Relaxed surfaces of Nb5Mo4 (I4/mmm)

Miller indices refer to the conventional cell with roughly a = 9.7 Å, c = 3.2 Å. A slab's termination, or an adsorbate's site, needn't be the most stable one. Unless it was free, the lattice is the bulk crystal's, which may come from another functional.

A (110) slab (8 Mo and 10 Nb atoms), relaxed in RPBE:
18
Lattice="3.2408 0 0 1.6204 6.9136 0 0 0 26.3477" pbc="T T F"
Mo 0 0 7.53
Nb 1.62 2.232 7.48
Nb 3.241 4.682 7.48
Nb 1.62 0 9.724
Mo 3.241 2.339 9.693
Mo 1.62 4.574 9.693
Mo 0 0 12.048
Nb 1.62 2.263 11.982
Nb 3.241 4.65 11.982
Mo 1.62 0 14.3
Nb 3.241 2.263 14.366
Nb 1.62 4.65 14.366
Nb 0 0 16.624
Mo 1.62 2.339 16.654
Mo 3.241 4.574 16.654
Mo 1.62 0 18.818
Nb 3.241 2.232 18.867
Nb 1.62 4.682 18.867

A (110) slab with H added as an adsorbate (1 H, 16 Mo and 20 Nb atoms), relaxed in RPBE with the first 24 atoms held:
37
Lattice="6.4816 0 0 1.6204 6.9136 0 0 0 26.3477" pbc="T T F"
Nb 1.62 2.232 6.23
Nb 4.861 2.232 6.23
Nb 3.241 4.682 6.23
Nb 6.482 4.682 6.23
Mo 0 0 6.28
Mo 3.241 0 6.28
Mo 3.241 2.339 8.443
Mo 6.482 2.339 8.443
Mo 1.62 4.574 8.443
Mo 4.861 4.574 8.443
Nb 1.62 0 8.474
Nb 4.861 0 8.474
Nb 1.62 2.263 10.732
Nb 4.861 2.263 10.732
Nb 3.241 4.65 10.732
Nb 6.482 4.65 10.732
Mo 0 0 10.798
Mo 3.241 0 10.798
Mo 1.62 0 13.05
Mo 4.861 0 13.05
Nb 3.241 2.263 13.116
Nb 6.482 2.263 13.116
Nb 1.62 4.65 13.116
Nb 4.861 4.65 13.116
Nb 3.24 0 15.381
Nb 6.481 0.002 15.379
Mo 1.619 2.344 15.417
Mo 4.859 2.35 15.39
Mo 3.241 4.568 15.405
Mo 6.48 4.571 15.411
Mo 4.86 0 17.554
Nb 3.251 2.254 17.639
Nb 6.463 2.251 17.634
Nb 1.615 4.7 17.617
Nb 4.859 4.671 17.622
Mo 3.24 6.899 17.568
H 1.618 1.544 18.712

A (110) slab with H added as an adsorbate (1 H, 16 Mo and 20 Nb atoms), relaxed in RPBE with the first 24 atoms held:
37
Lattice="6.4816 0 0 1.6204 6.9136 0 0 0 26.3477" pbc="T T F"
Nb 1.62 2.232 6.23
Nb 4.861 2.232 6.23
Nb 3.241 4.682 6.23
Nb 6.482 4.682 6.23
Mo 0 0 6.28
Mo 3.241 0 6.28
Mo 3.241 2.339 8.443
Mo 6.482 2.339 8.443
Mo 1.62 4.574 8.443
Mo 4.861 4.574 8.443
Nb 1.62 0 8.474
Nb 4.861 0 8.474
Nb 1.62 2.263 10.732
Nb 4.861 2.263 10.732
Nb 3.241 4.65 10.732
Nb 6.482 4.65 10.732
Mo 0 0 10.798
Mo 3.241 0 10.798
Mo 1.62 0 13.05
Mo 4.861 0 13.05
Nb 3.241 2.263 13.116
Nb 6.482 2.263 13.116
Nb 1.62 4.65 13.116
Nb 4.861 4.65 13.116
Nb 3.244 0 15.38
Nb 6.48 0.005 15.374
Mo 1.622 2.335 15.414
Mo 4.862 2.327 15.399
Mo 3.241 4.571 15.411
Mo 6.481 4.57 15.41
Mo 4.861 0.001 17.574
Nb 3.251 2.22 17.644
Nb 6.48 2.222 17.645
Nb 1.619 4.676 17.621
Nb 4.855 4.673 17.614
Mo 3.244 6.887 17.562
H 1.627 2.959 18.696

A (110) slab with H added as an adsorbate (1 H, 16 Mo and 20 Nb atoms), relaxed in RPBE with the first 24 atoms held:
37
Lattice="6.4816 0 0 1.6204 6.9136 0 0 0 26.3477" pbc="T T F"
Nb 1.62 2.232 6.23
Nb 4.861 2.232 6.23
Nb 3.241 4.682 6.23
Nb 6.482 4.682 6.23
Mo 0 0 6.28
Mo 3.241 0 6.28
Mo 3.241 2.339 8.443
Mo 6.482 2.339 8.443
Mo 1.62 4.574 8.443
Mo 4.861 4.574 8.443
Nb 1.62 0 8.474
Nb 4.861 0 8.474
Nb 1.62 2.263 10.732
Nb 4.861 2.263 10.732
Nb 3.241 4.65 10.732
Nb 6.482 4.65 10.732
Mo 0 0 10.798
Mo 3.241 0 10.798
Mo 1.62 0 13.05
Mo 4.861 0 13.05
Nb 3.241 2.263 13.116
Nb 6.482 2.263 13.116
Nb 1.62 4.65 13.116
Nb 4.861 4.65 13.116
Nb 3.24 0.007 15.355
Nb 6.482 0.005 15.383
Mo 1.621 2.333 15.409
Mo 4.86 2.336 15.411
Mo 3.241 4.574 15.41
Mo 6.481 4.571 15.411
Mo 1.64 0.008 17.599
Mo 4.839 0.014 17.594
Nb 3.245 2.225 17.626
Nb 6.479 2.258 17.614
Nb 1.619 4.662 17.606
Nb 4.858 4.685 17.617
H 1.618 6.478 18.627

A (110) slab with OH added as an adsorbate (1 H, 16 Mo, 20 Nb and 1 O atoms), relaxed in RPBE with the first 24 atoms held:
38
Lattice="6.4816 0 0 1.6204 6.9136 0 0 0 26.3477" pbc="T T F"
Nb 1.62 2.232 6.23
Nb 4.861 2.232 6.23
Nb 3.241 4.682 6.23
Nb 6.482 4.682 6.23
Mo 0 0 6.28
Mo 3.241 0 6.28
Mo 3.241 2.339 8.443
Mo 6.482 2.339 8.443
Mo 1.62 4.574 8.443
Mo 4.861 4.574 8.443
Nb 1.62 0 8.474
Nb 4.861 0 8.474
Nb 1.62 2.263 10.732
Nb 4.861 2.263 10.732
Nb 3.241 4.65 10.732
Nb 6.482 4.65 10.732
Mo 0 0 10.798
Mo 3.241 0 10.798
Mo 1.62 0 13.05
Mo 4.861 0 13.05
Nb 3.241 2.263 13.116
Nb 6.482 2.263 13.116
Nb 1.62 4.65 13.116
Nb 4.861 4.65 13.116
Nb 3.24 0.003 15.374
Nb 6.478 0.004 15.373
Mo 1.621 2.338 15.427
Mo 4.861 2.322 15.389
Mo 3.239 4.566 15.409
Mo 6.482 4.567 15.414
Mo 3.232 6.839 17.546
Mo 4.865 0.013 17.583
Nb 4.85 4.665 17.583
Nb 3.284 2.22 17.662
Nb 6.445 2.214 17.664
Nb 1.627 4.689 17.651
O 1.62 2.917 19.035
H 1.631 2.941 20.005

A (110) slab with OH added as an adsorbate (1 H, 16 Mo, 20 Nb and 1 O atoms), relaxed in RPBE with the first 24 atoms held:
38
Lattice="6.4816 0 0 1.6204 6.9136 0 0 0 26.3477" pbc="T T F"
Nb 1.62 2.232 6.23
Nb 4.861 2.232 6.23
Nb 3.241 4.682 6.23
Nb 6.482 4.682 6.23
Mo 0 0 6.28
Mo 3.241 0 6.28
Mo 3.241 2.339 8.443
Mo 6.482 2.339 8.443
Mo 1.62 4.574 8.443
Mo 4.861 4.574 8.443
Nb 1.62 0 8.474
Nb 4.861 0 8.474
Nb 1.62 2.263 10.732
Nb 4.861 2.263 10.732
Nb 3.241 4.65 10.732
Nb 6.482 4.65 10.732
Mo 0 0 10.798
Mo 3.241 0 10.798
Mo 1.62 0 13.05
Mo 4.861 0 13.05
Nb 3.241 2.263 13.116
Nb 6.482 2.263 13.116
Nb 1.62 4.65 13.116
Nb 4.861 4.65 13.116
Mo 1.617 2.346 15.408
Mo 4.858 2.348 15.405
Mo 3.242 4.562 15.375
Mo 6.482 4.574 15.432
Nb 1.621 6.907 15.379
Nb 4.86 6.912 15.385
Mo 3.236 6.905 17.533
Mo 4.869 0.053 17.593
Nb 6.462 2.185 17.613
Nb 3.247 2.254 17.628
Nb 1.675 4.674 17.658
Nb 4.806 4.662 17.66
O 6.479 5.22 19.037
H 6.481 5.349 19.998

A (301) slab (16 Mo and 20 Nb atoms), relaxed in RPBE:
36
Lattice="8.4516 0 0 2.7961 7.9756 0 0 0 21.7605" pbc="T T F"
Nb 7.432 5.27 7.444
Nb 0.053 0.038 7.477
Nb 5.575 0.066 7.477
Nb 3.714 2.634 7.493
Mo 9.344 2.642 7.541
Nb 1.907 5.239 7.477
Mo 5.585 7.944 7.541
Mo 6.603 2.634 7.56
Mo 4.67 5.36 7.56
Nb 1.863 1.321 9.735
Mo 4.697 1.322 9.724
Mo 7.481 1.327 9.709
Mo 2.801 3.995 9.724
Nb 5.584 3.959 9.697
Nb 8.468 3.952 9.728
Mo 3.727 6.62 9.709
Nb 6.531 6.684 9.728
Nb 9.406 6.67 9.727
Nb 0.001 0.001 12.025
Mo 5.619 0 12.037
Nb 3.705 2.628 12.034
Nb 6.58 2.614 12.033
Mo 1.859 5.302 12.037
Nb 4.644 5.345 12.033
Mo 9.385 2.677 12.052
Nb 7.528 5.338 12.064
Mo 5.631 7.97 12.052
Mo 7.527 1.354 14.219
Mo 8.442 3.937 14.201
Mo 3.768 6.655 14.219
Mo 6.508 6.664 14.201
Nb 1.811 1.284 14.284
Nb 4.741 1.256 14.284
Nb 5.68 4.027 14.316
Nb 2.753 4.059 14.284
Nb 9.397 6.664 14.267

A (301) slab with H added as an adsorbate (1 H, 16 Mo and 20 Nb atoms), relaxed in RPBE with the first 18 atoms held:
37
Lattice="8.4516 0 0 2.7961 7.9756 0 0 0 21.7605" pbc="T T F"
Nb 0.053 0.038 6.227
Nb 5.575 0.066 6.227
Nb 3.714 2.634 6.243
Nb 1.907 5.239 6.227
Nb 7.432 5.27 6.194
Mo 6.603 2.634 6.31
Mo 9.344 2.642 6.291
Mo 4.67 5.36 6.31
Mo 5.585 7.944 6.291
Nb 5.584 3.959 8.447
Nb 1.863 1.321 8.485
Mo 4.697 1.322 8.474
Mo 7.481 1.327 8.459
Mo 2.801 3.995 8.474
Nb 8.468 3.952 8.478
Mo 3.727 6.62 8.459
Nb 6.531 6.684 8.478
Nb 9.406 6.67 8.477
Mo 5.612 0.002 10.773
Nb 3.703 2.627 10.787
Nb 6.584 2.613 10.792
Mo 9.387 2.684 10.811
Mo 1.859 5.296 10.773
Nb 4.644 5.349 10.792
Nb 7.542 5.349 10.813
Mo 5.638 7.971 10.811
Nb 11.244 7.973 10.776
Mo 8.47 3.949 12.943
Mo 6.529 6.686 12.944
Nb 1.779 1.261 13.024
Mo 7.502 1.349 12.954
Mo 3.755 6.633 12.954
Nb 9.396 6.663 13.014
Nb 4.722 1.276 13.058
Nb 2.766 4.034 13.058
Nb 5.705 4.045 13.075
H 4.262 3.022 14.078

A (301) slab with H added as an adsorbate (1 H, 16 Mo and 20 Nb atoms), relaxed in RPBE with the first 18 atoms held:
37
Lattice="8.4516 0 0 2.7961 7.9756 0 0 0 21.7605" pbc="T T F"
Nb 0.053 0.038 6.227
Nb 5.575 0.066 6.227
Nb 3.714 2.634 6.243
Nb 1.907 5.239 6.227
Nb 7.432 5.27 6.194
Mo 6.603 2.634 6.31
Mo 9.344 2.642 6.291
Mo 4.67 5.36 6.31
Mo 5.585 7.944 6.291
Nb 5.584 3.959 8.447
Nb 1.863 1.321 8.485
Mo 4.697 1.322 8.474
Mo 7.481 1.327 8.459
Mo 2.801 3.995 8.474
Nb 8.468 3.952 8.478
Mo 3.727 6.62 8.459
Nb 6.531 6.684 8.478
Nb 9.406 6.67 8.477
Mo 5.62 0.006 10.772
Nb 3.709 2.63 10.788
Nb 6.582 2.61 10.794
Mo 9.387 2.682 10.811
Mo 1.865 5.301 10.772
Nb 4.641 5.348 10.794
Nb 7.538 5.345 10.814
Mo 5.637 7.971 10.811
Nb 11.24 7.971 10.774
Mo 8.468 3.945 12.935
Mo 6.524 6.686 12.935
Nb 1.801 1.277 13.029
Mo 7.501 1.345 12.963
Mo 3.751 6.634 12.963
Nb 9.405 6.669 13.011
Nb 4.733 1.286 13.065
Nb 2.779 4.041 13.065
Nb 5.716 4.053 13.064
H 3.226 2.288 14.078

A (301) slab with H added as an adsorbate (1 H, 16 Mo and 20 Nb atoms), relaxed in RPBE with the first 18 atoms held:
37
Lattice="8.4516 0 0 2.7961 7.9756 0 0 0 21.7605" pbc="T T F"
Nb 0.053 0.038 6.227
Nb 5.575 0.066 6.227
Nb 3.714 2.634 6.243
Nb 1.907 5.239 6.227
Nb 7.432 5.27 6.194
Mo 6.603 2.634 6.31
Mo 9.344 2.642 6.291
Mo 4.67 5.36 6.31
Mo 5.585 7.944 6.291
Nb 5.584 3.959 8.447
Nb 1.863 1.321 8.485
Mo 4.697 1.322 8.474
Mo 7.481 1.327 8.459
Mo 2.801 3.995 8.474
Nb 8.468 3.952 8.478
Mo 3.727 6.62 8.459
Nb 6.531 6.684 8.478
Nb 9.406 6.67 8.477
Nb 0.002 0.001 10.785
Mo 5.609 0.001 10.776
Nb 3.702 2.627 10.768
Nb 6.582 2.61 10.782
Mo 9.386 2.679 10.807
Mo 1.856 5.295 10.803
Nb 7.531 5.342 10.825
Nb 4.639 5.353 10.792
Mo 5.642 7.975 10.799
Mo 8.415 3.926 12.944
Mo 6.515 6.676 12.945
Nb 1.824 1.288 13.022
Nb 4.732 1.268 13.026
Mo 7.512 1.352 12.958
Mo 3.779 6.667 12.965
Nb 9.381 6.669 13.042
Nb 2.757 4.037 13.056
Nb 5.666 4.028 13.064
H 2.486 5.8 14.108

A (301) slab with OH added as an adsorbate (1 H, 16 Mo, 20 Nb and 1 O atoms), relaxed in RPBE with the first 18 atoms held:
38
Lattice="8.4516 0 0 2.7961 7.9756 0 0 0 21.7605" pbc="T T F"
Nb 0.053 0.038 6.227
Nb 5.575 0.066 6.227
Nb 3.714 2.634 6.243
Nb 1.907 5.239 6.227
Nb 7.432 5.27 6.194
Mo 6.603 2.634 6.31
Mo 9.344 2.642 6.291
Mo 4.67 5.36 6.31
Mo 5.585 7.944 6.291
Nb 5.584 3.959 8.447
Nb 1.863 1.321 8.485
Mo 4.697 1.322 8.474
Mo 7.481 1.327 8.459
Mo 2.801 3.995 8.474
Nb 8.468 3.952 8.478
Mo 3.727 6.62 8.459
Nb 6.531 6.684 8.478
Nb 9.406 6.67 8.477
Mo 5.624 0.007 10.766
Nb 3.702 2.625 10.8
Nb 6.578 2.61 10.794
Mo 9.384 2.683 10.814
Mo 1.867 5.305 10.767
Nb 4.639 5.344 10.794
Nb 7.541 5.347 10.813
Mo 5.637 7.967 10.814
Nb 11.243 7.972 10.771
Mo 8.46 3.948 12.928
Mo 6.525 6.678 12.928
Nb 1.792 1.271 13.039
Mo 7.502 1.346 12.974
Nb 5.727 4.061 13.043
Mo 3.753 6.634 12.974
Nb 9.415 6.676 13.013
Nb 4.75 1.257 13.092
Nb 2.758 4.067 13.091
O 3.251 2.306 14.435
H 3.214 2.28 15.405

A (301) slab with OH added as an adsorbate (1 H, 16 Mo, 20 Nb and 1 O atoms), relaxed in RPBE with the first 18 atoms held:
38
Lattice="8.4516 0 0 2.7961 7.9756 0 0 0 21.7605" pbc="T T F"
Nb 0.053 0.038 6.227
Nb 5.575 0.066 6.227
Nb 3.714 2.634 6.243
Nb 1.907 5.239 6.227
Nb 7.432 5.27 6.194
Mo 6.603 2.634 6.31
Mo 9.344 2.642 6.291
Mo 4.67 5.36 6.31
Mo 5.585 7.944 6.291
Nb 5.584 3.959 8.447
Nb 1.863 1.321 8.485
Mo 4.697 1.322 8.474
Mo 7.481 1.327 8.459
Mo 2.801 3.995 8.474
Nb 8.468 3.952 8.478
Mo 3.727 6.62 8.459
Nb 6.531 6.684 8.478
Nb 9.406 6.67 8.477
Nb 3.71 2.631 10.8
Nb 6.589 2.612 10.795
Mo 9.39 2.685 10.812
Nb 7.54 5.347 10.807
Mo 10.305 5.298 10.765
Nb 4.645 5.354 10.795
Mo 5.64 7.972 10.812
Mo 8.409 7.972 10.765
Nb 11.242 7.972 10.774
Mo 7.51 1.351 12.948
Mo 3.76 6.641 12.948
Nb 1.77 1.255 13.008
Mo 8.469 3.95 12.961
Mo 6.529 6.685 12.961
Nb 9.38 6.652 13.017
Nb 4.749 1.245 13.081
Nb 2.746 4.07 13.081
Nb 5.733 4.064 13.093
O 4.223 2.995 14.424
H 4.241 3.01 15.395

A (301) slab (20 Mo and 25 Nb atoms), relaxed in r2SCAN:
45
Lattice="8.386 0 0 2.7722 7.9145 0 0 0 23.99" pbc="T T F"
Nb 7.362 5.222 7.423
Nb 0.061 0.043 7.465
Nb 5.519 0.066 7.465
Nb 3.678 2.609 7.474
Mo 6.551 2.62 7.547
Mo 9.264 2.624 7.527
Nb 1.887 5.187 7.465
Mo 4.639 5.317 7.547
Mo 5.539 7.875 7.527
Nb 1.842 1.307 9.725
Mo 4.665 1.307 9.71
Mo 7.424 1.315 9.69
Nb 5.539 3.929 9.679
Nb 8.399 3.916 9.717
Mo 2.776 3.971 9.71
Mo 3.695 6.572 9.69
Nb 6.473 6.633 9.717
Nb 9.33 6.618 9.716
Nb 0 0 11.995
Mo 5.575 0.008 11.978
Nb 3.673 2.605 11.956
Nb 6.547 2.592 11.995
Mo 9.308 2.655 12.012
Mo 1.85 5.259 11.978
Nb 4.611 5.322 11.995
Nb 7.485 5.309 12.034
Mo 5.583 7.907 12.012
Nb 1.828 1.296 14.274
Nb 4.685 1.282 14.273
Mo 7.464 1.343 14.3
Mo 8.383 3.944 14.28
Nb 2.759 3.998 14.273
Nb 5.619 3.986 14.311
Mo 3.735 6.6 14.3
Mo 6.493 6.608 14.28
Nb 9.316 6.608 14.265
Mo 6.519 2.598 16.443
Mo 4.607 5.294 16.443
Mo 5.619 0.039 16.463
Nb 9.271 2.728 16.525
Mo 1.895 5.291 16.463
Nb 7.48 5.306 16.516
Nb 5.639 7.848 16.525
Nb 11.097 7.871 16.525
Nb 3.796 2.693 16.567

A (110) slab (8 Mo and 10 Nb atoms), relaxed in r2SCAN:
18
Lattice="3.2144 0 0 1.6072 6.8613 0 0 0 26.2628" pbc="T T F"
Mo 0 0 7.522
Nb 1.607 2.21 7.477
Nb 3.214 4.652 7.477
Nb 1.607 0 9.707
Mo 3.214 2.322 9.677
Mo 1.607 4.54 9.677
Nb 1.607 2.244 11.946
Nb 3.214 4.617 11.946
Mo 0 0 12.014
Mo 1.607 0 14.249
Nb 3.214 2.244 14.317
Nb 1.607 4.617 14.317
Nb 0 0 16.556
Mo 1.607 2.322 16.586
Mo 3.214 4.54 16.586
Mo 1.607 0 18.741
Nb 3.214 2.21 18.786
Nb 1.607 4.652 18.786

A (411) slab (24 Mo and 30 Nb atoms), relaxed in r2SCAN:
54
Lattice="8.386 0 0 3.7656 9.503 0 0 0 25.573" pbc="T T F"
Nb 2.691 6.43 7.582
Mo 8.407 6.417 7.649
Nb 5.595 6.47 7.619
Mo 6.449 4.005 8.148
Nb 9.262 4.005 8.096
Mo 3.742 4.044 8.162
Nb 4.504 1.529 8.574
Nb 7.424 1.556 8.631
Mo 1.806 1.441 8.749
Nb 9.295 8.392 9.242
Nb 3.814 8.42 9.29
Mo 6.535 8.452 9.293
Mo 4.665 5.854 9.95
Nb 7.485 5.863 9.979
Mo 10.295 5.876 9.983
Nb 2.764 3.298 10.544
Nb 5.614 3.317 10.565
Mo 8.379 3.265 10.583
Mo 0.906 0.747 11.147
Nb 3.679 0.681 11.183
Nb 6.538 0.711 11.193
Mo 11.182 7.688 11.826
Nb 5.609 7.689 11.856
Mo 8.437 7.7 11.861
Nb 9.289 5.146 12.446
Mo 6.537 5.117 12.509
Nb 3.778 5.178 12.484
Nb 1.836 2.505 13.089
Nb 4.711 2.537 13.127
Mo 7.463 2.566 13.064
Nb 3.771 9.498 13.717
Mo 6.583 9.498 13.747
Mo 9.328 9.486 13.712
Mo 4.707 6.936 14.426
Nb 7.462 6.973 14.38
Nb 10.32 7.002 14.39
Nb 2.85 4.385 15.029
Mo 5.62 4.418 14.99
Nb 8.386 4.367 15.008
Mo 0.949 1.83 15.623
Mo 3.705 1.808 15.59
Nb 6.514 1.821 15.594
Mo 11.231 8.735 16.28
Nb 5.565 8.766 16.283
Nb 8.471 8.794 16.331
Mo 3.807 6.242 16.824
Nb 6.576 6.127 16.942
Nb 9.496 6.155 16.999
Mo 1.872 3.639 17.411
Mo 7.551 3.679 17.425
Nb 4.738 3.678 17.477
Mo 5.593 1.266 17.924
Nb 8.405 1.213 17.954
Nb 2.923 1.253 17.991

A (321) slab (40 Mo and 50 Nb atoms), relaxed in r2SCAN:
90
Lattice="10.5666 0 0 2.4446 13.8804 0 0 0 25.0974" pbc="T T F"
Nb 0.027 0.068 7.664
Nb 3.843 2.252 7.691
Nb 5.031 9.253 7.696
Mo 1.213 2.428 8.241
Nb 5.024 4.791 8.229
Mo 2.544 9.433 8.236
Nb 6.278 11.777 8.239
Mo 7.898 0.184 8.305
Mo 8.97 7.118 8.38
Nb 9.126 2.497 8.744
Mo 2.44 4.744 8.835
Nb 10.324 9.375 8.787
Mo 5.146 0.229 8.874
Mo 6.315 7.171 8.885
Mo 3.649 11.751 8.855
Nb 10.344 5.014 9.401
Nb 3.648 7.239 9.439
Nb 11.56 11.91 9.404
Nb 2.457 0.311 9.46
Nb 6.322 2.57 9.453
Nb 7.528 9.501 9.461
Nb 7.567 5.097 10.059
Mo 11.477 7.352 10.106
Nb 8.778 12.028 10.07
Mo 10.301 0.425 10.176
Mo 3.668 2.745 10.175
Mo 4.878 9.705 10.187
Mo 7.645 0.532 10.785
Nb 0.966 2.811 10.825
Mo 4.873 5.097 10.816
Mo 8.813 7.466 10.808
Nb 2.21 9.729 10.789
Mo 6.117 12.047 10.824
Nb 4.911 0.609 11.527
Nb 8.781 2.929 11.521
Nb 2.201 5.29 11.464
Nb 6.093 7.546 11.521
Nb 10.004 9.841 11.49
Nb 3.43 12.235 11.521
Mo 6.133 3.075 12.197
Nb 9.996 5.409 12.197
Mo 3.386 7.655 12.207
Mo 7.338 10.012 12.21
Nb 11.218 12.34 12.202
Mo 2.182 0.729 12.254
Mo 11.263 7.78 12.844
Mo 10.059 0.854 12.89
Nb 3.449 3.1 12.9
Mo 7.312 5.434 12.901
Nb 4.672 10.05 12.895
Mo 8.552 12.378 12.887
Nb 7.352 0.963 13.576
Nb 0.677 3.219 13.634
Nb 4.664 5.58 13.577
Nb 8.534 7.901 13.571
Nb 1.893 10.155 13.577
Nb 5.886 12.549 13.608
Mo 4.632 1.044 14.289
Mo 8.572 3.412 14.282
Nb 1.912 5.698 14.272
Mo 5.8 7.978 14.312
Mo 9.772 10.343 14.273
Nb 3.113 12.661 14.308
Mo 9.777 5.764 14.923
Mo 3.144 8.084 14.921
Mo 11.012 12.685 14.91
Mo 1.968 1.157 14.992
Nb 5.878 3.413 15.039
Nb 7.112 10.362 15.027
Nb 7.123 5.939 15.644
Nb 10.988 8.199 15.637
Nb 8.361 12.889 15.637
Nb 9.797 1.27 15.658
Nb 3.101 3.495 15.696
Nb 4.329 10.479 15.694
Mo 7.13 1.339 16.213
Mo 8.299 8.28 16.223
Mo 12.241 10.639 16.242
Mo 11.005 3.765 16.263
Nb 5.566 13.015 16.31
Nb 4.319 6.012 16.354
Mo 4.475 1.392 16.717
Mo 5.547 8.325 16.792
Nb 8.421 3.719 16.868
Mo 1.666 6.081 16.856
Nb 9.612 10.613 16.858
Mo 2.779 12.956 16.861
Nb 9.602 6.257 17.406
Nb 2.851 8.442 17.433
Nb 10.858 13.137 17.401

A (411) slab (48 Mo and 60 Nb atoms), relaxed in r2SCAN:
108
Lattice="8.386 0 0 -0.8547 19.0059 0 0 0 26.1928" pbc="T T F"
Mo 6.532 3.889 7.635
Nb 0.874 3.953 7.603
Mo 3.788 3.922 7.675
Nb 4.566 1.463 8.046
Nb 7.457 1.476 8.068
Mo 1.836 1.425 8.189
Nb -0.048 10.913 8.175
Nb 2.879 10.956 8.177
Mo 5.555 10.81 8.274
Nb 3.747 8.324 8.673
Nb 0.859 8.351 8.656
Mo 6.45 8.442 8.738
Nb 4.668 17.834 8.732
Nb -0.797 17.877 8.725
Mo 1.91 17.96 8.764
Mo 4.624 5.817 9.266
Mo 1.878 5.866 9.308
Nb 7.437 5.872 9.261
Mo -0.022 15.416 9.331
Nb 2.792 15.399 9.277
Mo 5.653 15.422 9.355
Nb 6.508 12.836 9.82
Nb 2.8 3.294 9.943
Mo 3.769 12.789 9.921
Nb 1.015 12.89 9.867
Mo 0.024 3.268 9.979
Nb 5.665 3.316 9.972
Mo 0.931 0.732 10.568
Nb 3.707 0.674 10.606
Nb 6.562 0.689 10.611
Nb 1.938 10.23 10.588
Mo 4.685 10.246 10.563
Nb 7.464 10.214 10.59
Mo 2.791 7.666 11.141
Mo 0.035 7.689 11.162
Nb 5.587 7.672 11.177
Nb 0.988 17.172 11.205
Mo 3.809 17.17 11.202
Mo 6.566 17.162 11.183
Nb 0.89 5.138 11.792
Nb 3.762 5.162 11.835
Mo 1.916 14.611 11.81
Nb 4.668 14.639 11.758
Nb 7.535 14.657 11.804
Mo 6.527 5.108 11.852
Mo 2.823 12.098 12.441
Nb 1.844 2.505 12.516
Nb 4.716 2.522 12.544
Mo 7.473 2.559 12.481
Nb 5.586 12.043 12.478
Nb 0.074 12.069 12.509
Mo 2.817 -0.002 13.125
Mo 0.949 9.504 13.068
Nb 3.755 9.507 13.087
Mo 6.574 9.531 13.089
Nb -0.844 19.002 13.106
Mo 4.723 18.978 13.104
Nb 7.435 6.981 13.649
Mo 4.678 6.944 13.712
Nb 1.922 6.998 13.677
Nb 2.837 16.44 13.684
Nb 5.711 16.466 13.715
Mo 0.088 16.411 13.752
Mo 5.624 4.395 14.341
Nb 0.004 4.341 14.358
Nb 2.876 4.365 14.401
Mo 0.995 13.898 14.383
Nb 3.762 13.852 14.388
Nb 6.629 13.87 14.434
Mo 3.731 1.814 15.031
Nb 6.565 1.831 15.016
Nb 1.923 11.337 14.987
Mo 4.731 11.347 15.01
Mo 7.488 11.339 14.991
Mo 0.975 1.837 15.052
Nb 0.058 8.829 15.587
Mo 2.835 8.771 15.625
Nb 5.589 8.814 15.582
Nb 0.973 18.279 15.605
Nb 3.833 18.295 15.603
Mo 6.612 18.263 15.63
Nb 0.966 6.209 16.25
Mo 3.742 6.235 16.213
Nb 6.486 6.187 16.221
Nb 1.896 15.619 16.326
Mo 7.528 15.72 16.272
Nb 4.789 15.673 16.373
Mo 5.644 13.087 16.838
Mo 1.888 3.637 16.884
Nb 4.714 3.631 16.932
Mo 7.527 3.686 16.927
Nb 0.119 13.11 16.915
Mo 2.932 13.093 16.862
Mo 1.001 10.549 17.428
Mo 5.702 1.061 17.455
Nb 0.018 1.179 17.52
Nb 2.907 1.152 17.537
Nb 3.708 10.632 17.468
Nb 6.629 10.674 17.461
Mo 5.742 17.699 17.919
Mo 1.93 8.078 18.004
Nb 0.032 17.553 18.015
Nb 2.959 17.596 18.017
Nb 4.694 8.027 18.124
Nb 7.586 8.04 18.147
Mo -0.022 5.581 18.518
Nb 2.892 5.55 18.589
Mo 5.62 5.614 18.558

A (321) slab (20 Mo and 25 Nb atoms), relaxed in r2SCAN with the first 18 atoms held:
45
Lattice="7.047 0 0 -1.8327 10.4065 0 0 0 25.0566" pbc="T T F"
Nb 4.131 0.491 10.802
Mo 1.15 3.926 10.833
Mo 5.214 7.406 10.811
Nb 1.45 1.259 11.476
Nb 5.581 4.706 11.517
Nb 2.665 8.153 11.558
Mo 5.947 2.006 12.223
Mo 2.964 5.486 12.201
Nb -0.017 8.922 12.232
Nb 3.398 2.844 12.865
Mo 0.417 6.279 12.896
Mo 4.481 9.759 12.875
Nb 0.717 3.612 13.54
Nb 3.765 0.099 13.621
Nb 4.848 7.059 13.58
Nb 1.083 0.868 14.295
Mo 5.214 4.359 14.286
Mo 2.231 7.839 14.265
Nb 6.997 0.025 7.66
Nb 4.115 3.377 7.681
Mo 4.448 0.756 8.217
Nb 1.411 4.154 8.244
Mo 5.5 7.722 8.323
Nb 3.03 8.519 8.748
Mo 1.909 1.55 8.824
Mo 5.915 5.02 8.867
Nb 6.308 2.366 9.424
Nb 0.35 9.313 9.407
Nb 3.406 5.775 9.468
Nb 0.721 6.561 10.084
Mo 3.687 3.134 10.156
Mo 4.854 10.063 10.163
Mo -0.309 8.632 14.918
Mo 5.568 1.729 14.975
Nb 2.667 5.184 15.01
Nb -0.037 5.975 15.631
Nb 4.097 9.421 15.645
Nb 3.046 2.44 15.668
Mo 4.496 6.764 16.202
Nb 0.332 3.19 16.268
Mo 1.451 10.191 16.255
Mo 4.913 4.145 16.707
Mo 0.848 0.468 16.845
Nb 1.953 7.628 16.859
Nb -0.753 8.38 17.406
